Relaxed surfaces of Sc5HfN4 (C2/m)

Miller indices refer to the conventional cell with roughly a = 14.0 Å, b = 3.2 Å, c = 6.5 Å, beta = 103.4°. A slab's termination, or an adsorbate's site, needn't be the most stable one. Unless it was free, the lattice is the bulk crystal's, which may come from another functional.

A (100) slab (2 Hf, 8 N and 10 Sc atoms), relaxed in RPBE:
20
Lattice="3.2391 0 0 0 6.5208 0 0 0 26.4036" pbc="T T F"
N 0 6.516 7.51
Sc 1.62 1.494 7.586
Sc 1.62 5.016 7.579
N 1.62 1.605 9.769
Sc 0 3.269 9.754
N 1.62 4.898 9.767
Hf 0 6.512 9.801
Sc 1.62 1.53 12.004
N 0 0.015 12.066
Sc 1.62 4.988 12.072
N 1.62 4.869 14.337
Sc 0 6.416 14.331
Sc 0 3.354 14.399
Sc 1.62 1.615 16.65
N 0 3.278 16.634
Hf 1.62 4.893 16.602
N 0 6.506 16.637
Sc 0 3.39 18.818
Sc 0 6.389 18.825
N 1.62 4.888 18.894

A (100) slab with O added as an adsorbate (4 Hf, 16 N, 1 O and 20 Sc atoms), relaxed in RPBE with the first 20 atoms held:
41
Lattice="6.4782 0 0 0 6.5208 0 0 0 26.4036" pbc="T T F"
Sc 1.62 1.494 6.336
Sc 4.859 1.494 6.336
Sc 1.62 5.016 6.329
Sc 4.859 5.016 6.329
N 0 6.516 6.26
N 3.239 6.516 6.26
N 1.62 1.605 8.519
N 4.859 1.605 8.519
Sc 0 3.269 8.504
Sc 3.239 3.269 8.504
N 1.62 4.898 8.517
N 4.859 4.898 8.517
Hf 0 6.512 8.551
Hf 3.239 6.512 8.551
N 0 0.015 10.816
N 3.239 0.015 10.816
Sc 1.62 1.53 10.754
Sc 4.859 1.53 10.754
Sc 1.62 4.988 10.822
Sc 4.859 4.988 10.822
Sc 0.002 3.353 13.147
Sc 3.237 3.353 13.147
N 1.619 4.869 13.08
N 4.859 4.869 13.099
Sc 0.003 6.416 13.08
Sc 3.236 6.416 13.08
Hf 1.619 4.892 15.336
Sc 1.619 1.616 15.429
Sc 4.858 1.616 15.373
N 0.001 3.269 15.39
N 3.238 3.269 15.39
Hf 4.859 4.892 15.362
N 0 6.514 15.392
N 3.238 6.514 15.392
O 1.619 1.626 17.636
Sc 0.033 3.365 17.556
Sc 3.205 3.365 17.556
N 1.619 4.89 17.644
Sc 0.032 6.413 17.561
Sc 3.206 6.413 17.561
N 4.858 4.888 17.652

A (100) slab with H added as an adsorbate (1 H, 4 Hf, 16 N and 20 Sc atoms), relaxed in RPBE with the first 26 atoms held:
41
Lattice="6.4782 0 0 0 6.5208 0 0 0 26.4036" pbc="T T F"
Sc 1.62 1.494 6.336
Sc 4.859 1.494 6.336
Sc 1.62 5.016 6.329
Sc 4.859 5.016 6.329
N 0 6.516 6.26
N 3.239 6.516 6.26
N 1.62 1.605 8.519
N 4.859 1.605 8.519
Sc 0 3.269 8.504
Sc 3.239 3.269 8.504
N 1.62 4.898 8.517
N 4.859 4.898 8.517
Hf 0 6.512 8.551
Hf 3.239 6.512 8.551
N 0 0.015 10.816
N 3.239 0.015 10.816
Sc 1.62 1.53 10.754
Sc 4.859 1.53 10.754
Sc 1.62 4.988 10.822
Sc 4.859 4.988 10.822
Sc 0 3.354 13.149
Sc 3.239 3.354 13.149
N 1.62 4.869 13.087
N 4.859 4.869 13.087
Sc 0 6.416 13.081
Sc 3.239 6.416 13.081
Hf 1.62 4.894 15.344
Sc 1.62 1.614 15.38
Sc 4.859 1.614 15.37
N 3.24 3.279 15.375
N 6.477 3.279 15.375
Hf 4.859 4.894 15.353
N 0 6.506 15.376
N 3.239 6.506 15.376
H 4.859 1.628 17.547
Sc 0.017 3.402 17.561
Sc 3.223 3.402 17.561
N 1.62 4.889 17.638
Sc 0.016 6.378 17.566
Sc 3.223 6.378 17.566
N 4.859 4.888 17.654

A (100) slab with H added as an adsorbate (1 H, 4 Hf, 16 N and 20 Sc atoms), relaxed in RPBE with the first 26 atoms held:
41
Lattice="6.4782 0 0 0 6.5208 0 0 0 26.4036" pbc="T T F"
Sc 1.62 1.494 6.336
Sc 4.859 1.494 6.336
Sc 1.62 5.016 6.329
Sc 4.859 5.016 6.329
N 0 6.516 6.26
N 3.239 6.516 6.26
N 1.62 1.605 8.519
N 4.859 1.605 8.519
Sc 0 3.269 8.504
Sc 3.239 3.269 8.504
N 1.62 4.898 8.517
N 4.859 4.898 8.517
Hf 0 6.512 8.551
Hf 3.239 6.512 8.551
N 0 0.015 10.816
N 3.239 0.015 10.816
Sc 1.62 1.53 10.754
Sc 4.859 1.53 10.754
Sc 1.62 4.988 10.822
Sc 4.859 4.988 10.822
Sc 0 3.354 13.149
Sc 3.239 3.354 13.149
N 1.62 4.869 13.087
N 4.859 4.869 13.087
Sc 0 6.416 13.081
Sc 3.239 6.416 13.081
Sc 1.623 1.615 15.374
Sc 4.855 1.615 15.374
N 0 3.273 15.391
N 3.239 3.289 15.373
Hf 1.605 4.893 15.363
Hf 4.874 4.893 15.363
N 0 6.512 15.393
N 3.239 6.496 15.376
Sc 0 3.317 17.644
Sc 3.239 3.391 17.554
N 1.627 4.888 17.647
N 4.852 4.888 17.647
Sc 3.239 6.387 17.56
Sc 0 6.461 17.651
H 0 1.631 18.897

A (100) slab with OH added as an adsorbate (1 H, 4 Hf, 16 N, 1 O and 20 Sc atoms), relaxed in RPBE with the first 26 atoms held:
42
Lattice="6.4782 0 0 0 6.5208 0 0 0 26.4036" pbc="T T F"
Sc 1.62 1.494 6.336
Sc 4.859 1.494 6.336
Sc 1.62 5.016 6.329
Sc 4.859 5.016 6.329
N 0 6.516 6.26
N 3.239 6.516 6.26
N 1.62 1.605 8.519
N 4.859 1.605 8.519
Sc 0 3.269 8.504
Sc 3.239 3.269 8.504
N 1.62 4.898 8.517
N 4.859 4.898 8.517
Hf 0 6.512 8.551
Hf 3.239 6.512 8.551
N 0 0.015 10.816
N 3.239 0.015 10.816
Sc 1.62 1.53 10.754
Sc 4.859 1.53 10.754
Sc 1.62 4.988 10.822
Sc 4.859 4.988 10.822
Sc 0 3.354 13.149
Sc 3.239 3.354 13.149
N 1.62 4.869 13.087
N 4.859 4.869 13.087
Sc 0 6.416 13.081
Sc 3.239 6.416 13.081
Hf 1.621 4.895 15.342
Hf 4.857 4.895 15.343
Sc 1.621 1.615 15.369
Sc 4.864 1.615 15.381
N 3.246 3.276 15.384
N 6.472 3.27 15.385
N 3.246 6.512 15.384
N 6.472 6.516 15.385
Sc 0.02 3.421 17.561
Sc 3.234 3.403 17.556
N 4.856 4.891 17.638
Sc 0.019 6.363 17.566
Sc 3.234 6.382 17.561
N 1.618 4.891 17.656
O 4.676 1.63 17.867
H 5.29 1.635 18.684

A (100) slab with OH added as an adsorbate (1 H, 4 Hf, 16 N, 1 O and 20 Sc atoms), relaxed in RPBE with the first 26 atoms held:
42
Lattice="6.4782 0 0 0 6.5208 0 0 0 26.4036" pbc="T T F"
Sc 1.62 1.494 6.336
Sc 4.859 1.494 6.336
Sc 1.62 5.016 6.329
Sc 4.859 5.016 6.329
N 0 6.516 6.26
N 3.239 6.516 6.26
N 1.62 1.605 8.519
N 4.859 1.605 8.519
Sc 0 3.269 8.504
Sc 3.239 3.269 8.504
N 1.62 4.898 8.517
N 4.859 4.898 8.517
Hf 0 6.512 8.551
Hf 3.239 6.512 8.551
N 0 0.015 10.816
N 3.239 0.015 10.816
Sc 1.62 1.53 10.754
Sc 4.859 1.53 10.754
Sc 1.62 4.988 10.822
Sc 4.859 4.988 10.822
Sc 0 3.354 13.149
Sc 3.239 3.354 13.149
N 1.62 4.869 13.087
N 4.859 4.869 13.087
Sc 0 6.416 13.081
Sc 3.239 6.416 13.081
Sc 1.621 1.615 15.385
Sc 4.859 1.615 15.377
N 0 3.274 15.395
N 3.238 3.293 15.368
Hf 1.601 4.894 15.367
Hf 4.875 4.894 15.362
N 0.001 6.512 15.397
N 3.238 6.495 15.37
Sc 3.244 3.403 17.54
Sc 3.244 6.377 17.547
Sc 6.468 3.324 17.666
N 1.617 4.889 17.652
N 4.86 4.888 17.651
Sc 6.468 6.458 17.673
O 6.405 1.63 19.056
H 0.692 1.632 19.663

A (100) slab with O added as an adsorbate (4 Hf, 16 N, 1 O and 20 Sc atoms), relaxed in r2SCAN with the first 26 atoms held:
41
Lattice="6.4097 0 0 0 6.4571 0 0 0 26.2769" pbc="T T F"
N 0 0 6.27
N 3.205 0 6.27
Sc 1.602 1.488 6.327
Sc 4.807 1.488 6.327
Sc 1.602 4.968 6.321
Sc 4.807 4.968 6.321
N 1.602 1.592 8.494
N 4.807 1.592 8.494
Sc 0 3.24 8.48
Sc 3.205 3.24 8.48
N 1.602 4.859 8.492
N 4.807 4.859 8.492
Hf 0 6.454 8.527
Hf 3.205 6.454 8.527
Sc 1.602 1.521 10.71
Sc 4.807 1.521 10.71
N 0 0.017 10.763
N 3.205 0.017 10.763
Sc 1.602 4.941 10.774
Sc 4.807 4.941 10.774
N 1.602 4.83 13.014
N 4.807 4.83 13.014
Sc 0 6.363 13.003
Sc 3.205 6.363 13.003
Sc 0 3.326 13.066
Sc 3.205 3.326 13.066
Hf 4.807 4.851 15.236
Sc 1.602 1.608 15.266
Sc 4.807 1.608 15.318
N 3.206 3.246 15.292
N 6.409 3.246 15.291
Hf 1.603 4.852 15.26
N -0.001 6.455 15.292
N 3.206 6.455 15.292
Sc 3.239 3.332 17.438
Sc 6.375 3.333 17.437
Sc 3.238 6.365 17.442
Sc 6.376 6.365 17.442
O 4.809 1.616 17.496
N 1.602 4.847 17.515
N 4.807 4.849 17.51

A (100) slab with N added as an adsorbate (4 Hf, 17 N and 20 Sc atoms), relaxed in RPBE with the first 26 atoms held:
41
Lattice="6.4782 0 0 0 6.5208 0 0 0 26.4036" pbc="T T F"
Sc 1.62 1.494 6.336
Sc 4.859 1.494 6.336
Sc 1.62 5.016 6.329
Sc 4.859 5.016 6.329
N 0 6.516 6.26
N 3.239 6.516 6.26
N 1.62 1.605 8.519
N 4.859 1.605 8.519
Sc 0 3.269 8.504
Sc 3.239 3.269 8.504
N 1.62 4.898 8.517
N 4.859 4.898 8.517
Hf 0 6.512 8.551
Hf 3.239 6.512 8.551
N 0 0.015 10.816
N 3.239 0.015 10.816
Sc 1.62 1.53 10.754
Sc 4.859 1.53 10.754
Sc 1.62 4.988 10.822
Sc 4.859 4.988 10.822
Sc 0 3.354 13.149
Sc 3.239 3.354 13.149
N 1.62 4.869 13.087
N 4.859 4.869 13.087
Sc 0 6.416 13.081
Sc 3.239 6.416 13.081
Hf 1.619 4.892 15.335
Sc 4.859 1.618 15.377
N 3.243 3.279 15.39
N 6.475 3.279 15.39
Hf 4.859 4.893 15.38
N 3.245 6.508 15.393
N 6.472 6.508 15.393
Sc 1.62 1.62 15.466
N 1.619 1.627 17.637
Sc 0.06 3.33 17.578
Sc 3.179 3.33 17.578
N 1.619 4.889 17.633
N 4.858 4.889 17.642
Sc 0.06 6.45 17.582
Sc 3.179 6.45 17.582
